Relaxed crystal structures

V2F7 (C2/c), relaxed in r2SCAN+U:
{"group": "C2/c", "cell": {"a": 12.975, "b": 6.544, "c": 7.307, "beta": 123.98}, "sites": [["V", "4a", 0, 0, 0], ["V", "4c", 0.25, 0.25, 0], ["F", "4e", 0, 0.0992, 0.25], ["F", "8f", 0.1229, 0.2018, 0.0545], ["F", "8f", 0.1312, 0.1923, 0.6933], ["F", "8f", 0.2098, 0.4932, 0.4532]]}

MgVF5 (C2/c), relaxed in r2SCAN+U:
{"group": "C2/c", "cell": {"a": 8.49, "b": 6.101, "c": 7.415, "beta": 116.45}, "sites": [["Mg", "4e", 0, 0.4689, 0.25], ["V", "4a", 0, 0, 0], ["F", "4e", 0, 0.1285, 0.25], ["F", "8f", 0.021, 0.3039, 0.9511], ["F", "8f", 0.2474, 0.035, 0.6355]]}
